Relaxed structures from a DFT study of the aqueous equilibrium [Ge(C2H3O2)(OH)3(H2O)] ⇌ [Ge(C2H3O2)(OH)4]⁻ + H⁺; ligand, in any protonation state: acetate

They can include metastable forms and fragments. Learned potentials proposed many of the starting structures.

A dissolved species (2 C, 1 Ge, 8 H and 6 O atoms, singlet), relaxed in B3LYP-D4 in a continuum of water:
17
pbc="F F F"
Ge -0.933 -0.704 -0.097
O 1.709 0.655 -1.369
C 1.423 1.032 -0.226
C 2.248 2.042 0.523
O 0.381 0.595 0.438
H 3.112 2.359 -0.073
H 2.585 1.604 1.475
H 1.62 2.912 0.767
O -0.512 -1.862 1.196
O -2.451 -2.061 -0.615
O -2.313 0.387 0.199
O -0.368 -1.009 -1.753
H -2.123 -2.922 -0.93
H -1.997 1.244 0.529
H 0.245 -1.534 1.708
H -3.085 -2.26 0.095
H 0.458 -0.477 -1.867

A dissolved species (2 C, 1 Ge, 6 H and 5 O atoms, singlet), relaxed in B3LYP-D4 in a continuum of water:
14
pbc="F F F"
Ge -0.857 -1.255 -0.382
O 1.264 -0.02 1.066
C 0.667 0.838 0.43
C 1.002 2.297 0.419
O -0.38 0.518 -0.337
H 1.176 2.624 -0.618
H 0.14 2.866 0.801
H 1.887 2.493 1.035
O -2.278 -1.347 -1.413
O 0.439 -2.219 -1.1
O -1.467 -1.782 1.187
H -2.081 -1.175 -2.349
H 1.282 -2.112 -0.625
H -0.794 -1.727 1.885

A dissolved species (2 C, 1 Ge, 6 H and 5 O atoms, singlet), relaxed in B3LYP-D4 in a continuum of water:
14
pbc="F F F"
Ge -0.835 -0.548 -1.108
O 0.024 -0.593 0.506
C 0.689 0.509 0.87
C 1.363 0.393 2.202
O 0.714 1.495 0.147
H 2.05 -0.466 2.188
H 0.603 0.193 2.973
H 1.908 1.314 2.437
O -1.515 -2.17 -1.102
O 0.308 -0.407 -2.449
O -2.154 0.63 -1.102
H -1.837 1.549 -1.133
H -2.012 -2.383 -1.909
H 0.694 0.483 -2.52

A dissolved species (2 C, 1 Ge, 6 H and 5 O atoms, singlet), relaxed in B3LYP-D4 in a continuum of water:
14
pbc="F F F"
Ge -1.308 0.129 -0.688
O 0.343 -0.997 1.436
C 0.981 -0.185 0.784
C 2.413 0.184 1.021
O 0.427 0.474 -0.242
H 2.996 -0.023 0.11
H 2.82 -0.381 1.868
H 2.482 1.265 1.217
O -1.251 -1.517 -1.334
O -2.434 0.415 0.638
O -1.761 1.373 -1.85
H -2.119 -1.827 -1.643
H -2.271 -0.178 1.391
H -1.319 1.269 -2.708

A dissolved species (2 C, 1 Ge, 8 H and 6 O atoms, singlet), relaxed in B3LYP-D4 in a continuum of water:
17
pbc="F F F"
Ge -0.319 0.963 -1.133
O -0.472 -0.194 0.804
C 0.272 -1.039 1.326
C -0.14 -1.837 2.519
O 1.468 -1.302 0.859
H -0.258 -2.888 2.21
H 0.651 -1.804 3.282
H -1.087 -1.463 2.925
O -0.819 2.248 0.002
O -0.287 1.823 -2.735
O 1.416 0.474 -0.977
O -1.492 -0.304 -1.585
H 1.886 0.536 -1.826
H -1.768 -0.173 -2.508
H 0.308 2.59 -2.735
H 1.638 -0.694 0.067
H -0.997 3.064 -0.494

A dissolved species (2 C, 1 Ge, 6 H and 5 O atoms, singlet), relaxed in B3LYP-D4 in a continuum of water:
14
pbc="F F F"
Ge -0.85 1.096 0.814
O 0.267 -0.27 0.327
C 0.4 -0.754 -0.913
C 1.384 -1.881 -0.996
O -0.224 -0.308 -1.866
H 1.062 -2.693 -0.326
H 2.366 -1.532 -0.639
H 1.463 -2.247 -2.026
O 0.117 2.243 1.741
O -2.095 0.456 1.882
O -1.623 1.764 -0.621
H 0.846 2.629 1.225
H -1.774 0.283 2.783
H -1.34 1.214 -1.384

A dissolved species (2 C, 1 Ge, 10 H and 7 O atoms, singlet), relaxed in B3LYP-D4 in a continuum of water:
20
pbc="F F F"
Ge 0.71 0.632 -0.771
O 0.221 -0.364 0.839
C -0.692 -1.246 1.095
C -0.694 -1.766 2.505
O -1.524 -1.648 0.255
H 0.292 -2.199 2.733
H -0.852 -0.926 3.199
H -1.478 -2.52 2.644
O -0.708 -0.426 -1.772
O 0.749 1.829 -2.156
O 1.719 1.662 0.345
O 1.913 -0.631 -1.322
O -1.089 1.684 -0.167
H -1.176 -1.008 -1.062
H -0.293 -1.035 -2.407
H 0.289 1.489 -2.938
H 2.058 2.428 -0.144
H 2.798 -0.397 -1.005
H -1.153 2.527 -0.649
H -1.091 1.915 0.778

A dissolved species (2 C, 1 Ge, 10 H and 7 O atoms, singlet), relaxed in B3LYP-D4 in a continuum of water:
20
pbc="F F F"
Ge 0.245 -0.167 0.935
O 0.186 -0.676 -0.918
C 0.343 0.062 -1.985
C 0.186 -0.694 -3.278
O 0.596 1.273 -1.956
H 0.9 -1.531 -3.303
H 0.348 -0.035 -4.14
H -0.826 -1.126 -3.323
O -1.706 0.772 0.549
O 0.875 1.517 0.722
O -0.013 0.518 2.955
O -0.882 -1.508 1.416
O 1.774 -1.054 1.372
H -2.445 0.359 1.025
H -1.724 1.715 0.786
H 0.857 1.695 -0.246
H -0.799 0.136 3.38
H -0.102 1.484 3.03
H -0.358 -2.261 1.732
H 2.545 -0.479 1.248

A dissolved species with 12 outer waters (2 C, 1 Ge, 30 H and 17 O atoms, singlet), relaxed in B3LYP-D4 in a continuum of water:
50
pbc="F F F"
Ge -0.229 -0.861 1.01
O 1.462 -0.504 3.359
C 1.792 0.293 2.489
C 2.876 1.315 2.628
O 1.18 0.3 1.304
H 3.641 1.138 1.856
H 3.325 1.262 3.626
H 2.457 2.317 2.449
O 0.414 -2.483 1.201
O -1.563 -0.4 2.058
O -0.797 -0.462 -0.602
H -0.012 -3.14 0.571
H -1.558 -0.793 2.982
H -0.174 -0.667 -1.366
O -2.781 2.066 1.724
H -3.727 1.95 1.901
H -2.38 1.182 1.9
O 0.033 -3.556 -2.999
H 0.31 -2.605 -2.962
H 0.813 -4.036 -3.315
O -1.667 -1.424 4.501
H -2.515 -1.216 4.921
H -0.977 -1.031 5.091
O 0.663 -0.926 -2.735
H 0.285 -0.261 -3.361
H 1.613 -0.67 -2.601
O -2.008 1.951 -0.941
H -2.385 2.137 -0.05
H -1.565 1.076 -0.823
O 3.205 -0.138 -2.194
H 2.934 0.684 -1.704
H 3.71 0.174 -2.96
O -0.48 1.043 -4.255
H -1.449 1.129 -4.055
H -0.397 1.105 -5.218
O 0.192 2.973 -2.298
H -0.597 2.764 -1.747
H 0.083 2.38 -3.073
O 2.245 1.965 -0.786
H 1.814 1.463 -0.069
H 1.502 2.331 -1.33
O -3.044 1.439 -3.416
H -3.601 0.646 -3.376
H -2.814 1.641 -2.475
O -0.718 -4.212 -0.468
H -0.421 -4.022 -1.397
H -0.446 -5.125 -0.293
O 0.449 -0.396 5.932
H 0.983 -0.307 5.115
H 0.324 0.512 6.25

A dissolved species with 12 outer waters (2 C, 1 Ge, 32 H and 18 O atoms, singlet), relaxed in B3LYP-D4 in a continuum of water:
53
pbc="F F F"
Ge -0.673 0.794 -1.501
O 2.046 1.824 -3.022
C 1.733 2.488 -2.022
C 2.617 3.578 -1.48
O 0.627 2.298 -1.355
H 3.472 3.757 -2.143
H 2.975 3.276 -0.483
H 2.034 4.503 -1.353
O 0.072 0.015 -0.074
O -2.01 -0.653 -1.609
O -2.042 1.902 -1.217
O -0.15 0.346 -3.149
H -1.658 -1.568 -1.823
H -1.759 2.839 -1.083
H 1.011 0.296 0.128
H -2.628 -0.78 -0.804
H 0.698 0.834 -3.326
O -1.097 -3.106 -2.133
H -1.782 -3.737 -2.401
H -0.55 -2.919 -2.943
O 2.825 -2.353 0.986
H 2.775 -2.309 1.97
H 1.913 -2.591 0.708
O 2.57 0.42 0.751
H 2.767 -0.547 0.767
H 2.338 0.621 1.684
O 0.096 -2.663 0.341
H -0.265 -3.037 -0.491
H 0.072 -1.688 0.172
O -3.245 1.56 1.31
H -2.85 1.743 0.429
H -2.481 1.252 1.845
O -1.891 -2.333 2.176
H -2.094 -3.104 2.725
H -1.165 -2.609 1.559
O 2.644 -1.933 3.733
H 1.992 -2.489 4.187
H 2.236 -1.034 3.699
O -0.968 0.312 2.447
H -0.635 0.256 1.518
H -1.317 -0.591 2.603
O -3.587 -1.031 0.409
H -3.625 -0.125 0.8
H -3.069 -1.558 1.062
O -1.057 4.438 -0.703
H -0.214 3.945 -0.743
H -1.174 4.66 0.233
O 0.404 -2.148 -4.137
H 0.195 -1.233 -3.825
H 0.022 -2.207 -5.025
O 1.579 0.585 3.386
H 1.66 1.278 4.058
H 0.614 0.526 3.162

A dissolved species (2 C, 1 Ge, 7 H and 6 O atoms, charge -1, singlet), relaxed in B3LYP-D4 in a continuum of water:
16
pbc="F F F"
Ge 1.564 -0.222 -0.526
O -0.412 0.386 0.061
C -1.381 -0.299 0.558
C -2.641 0.477 0.865
O -1.315 -1.527 0.792
H -3.442 -0.184 1.218
H -2.97 1.019 -0.035
H -2.418 1.231 1.637
O 1.049 0.403 -2.141
O 3.264 -0.67 -1.049
O 1.19 -1.901 -0.042
O 2.079 0.994 0.707
H 3.74 0.102 -1.388
H 0.261 -1.937 0.306
H 0.139 0.734 -2.081
H 1.294 1.391 1.116

A dissolved species (2 C, 1 Ge, 7 H and 6 O atoms, charge -1, singlet), relaxed in B3LYP-D4 in a continuum of water:
16
pbc="F F F"
Ge 0.758 1.128 -0.682
O -1.771 0.117 1.346
C -1.072 -0.809 0.879
C -1.371 -2.251 1.216
O -0.065 -0.623 0.097
H -2.261 -2.335 1.852
H -0.503 -2.688 1.734
H -1.519 -2.822 0.287
O 0.506 0.311 -2.276
O 1.518 2.635 -1.438
O -0.523 2.112 0.091
O 2.191 0.613 0.3
H 0.112 -0.564 -2.133
H 2.899 1.266 0.179
H 2.201 2.394 -2.081
H -1.1 1.515 0.63

A dissolved species (2 C, 1 Ge, 7 H and 6 O atoms, charge -1, singlet), relaxed in B3LYP-D4 in a continuum of water:
16
pbc="F F F"
Ge 0.038 -0.34 1.354
O 1.168 -0.515 -1.816
C 0.13 0.161 -1.652
C -0.528 0.868 -2.814
O -0.463 0.307 -0.517
H -0.617 1.942 -2.588
H -1.549 0.475 -2.943
H 0.042 0.727 -3.74
O -1.698 -0.845 1.391
O 1.325 -1.407 0.694
O 0.425 1.409 1.634
O 0.295 -0.892 3.116
H -1.887 -1.238 2.258
H 1.432 -1.211 -0.27
H 0.647 1.528 2.571
H 1.238 -0.968 3.323

A dissolved species (2 C, 1 Ge, 7 H and 6 O atoms, charge -1, singlet), relaxed in B3LYP-D4 in a continuum of water:
16
pbc="F F F"
Ge -0.845 -0.495 -1.177
O -0.457 1.141 1.774
C 0.572 0.568 1.354
C 1.867 0.635 2.131
O 0.62 -0.11 0.26
H 2.653 1.067 1.493
H 2.184 -0.386 2.396
H 1.755 1.236 3.042
O 0.182 0.6 -2.191
O -0.323 -2.21 -0.973
O -2.022 -1.013 -2.508
O -2.099 0.252 -0.133
H -1.654 0.667 0.65
H -0.169 0.603 -3.096
H 0.373 -2.256 -0.3
H -2.638 -0.298 -2.721

A dissolved species with 12 outer waters (2 C, 1 Ge, 31 H and 18 O atoms, charge -1, singlet), relaxed in B3LYP-D4 in a continuum of water:
52
pbc="F F F"
Ge 0.641 -0.788 0.724
O -1.103 -0.419 1.847
C -1.928 -1.222 2.431
C -3.118 -0.562 3.082
O -1.771 -2.46 2.462
H -3.776 -1.303 3.554
H -3.677 0.005 2.321
H -2.767 0.16 3.834
O -0.255 0.049 -0.588
O 2.166 -1.009 -0.298
O 0.462 -2.547 1.014
O 1.475 0.231 1.958
H 2.506 -0.129 -0.597
H -0.346 -2.699 1.573
H -1.24 0.071 -0.478
H 0.928 0.439 2.749
O -1.3 2.327 1.927
H -1.307 1.343 1.854
H -0.454 2.592 1.507
O 0.119 1.257 4.204
H -0.416 1.835 3.623
H 0.739 1.854 4.649
O -2.621 -0.355 -3.49
H -2.873 0.357 -4.097
H -1.633 -0.365 -3.504
O -2.968 0.121 -0.75
H -2.949 0.042 -1.73
H -3.169 1.064 -0.55
O 2.994 1.505 -1.109
H 2.612 1.65 -2.007
H 2.451 2.056 -0.506
O 0.126 -0.276 -3.209
H 0.018 -0.139 -2.227
H 0.71 -1.066 -3.251
O 4.133 -2.568 0.74
H 4.971 -2.188 0.437
H 3.436 -1.971 0.364
O 0.195 -4.143 -1.261
H 0.785 -3.65 -1.869
H 0.253 -3.616 -0.433
O 1.845 1.807 -3.617
H 1.212 1.046 -3.56
H 2.452 1.578 -4.337
O -3.334 2.741 0.12
H -2.589 2.687 0.77
H -3.049 3.397 -0.534
O 1.881 -2.351 -2.623
H 2.751 -2.54 -3.003
H 2.052 -1.874 -1.765
O 1.365 2.744 0.888
H 1.849 3.401 1.41
H 1.516 1.88 1.348
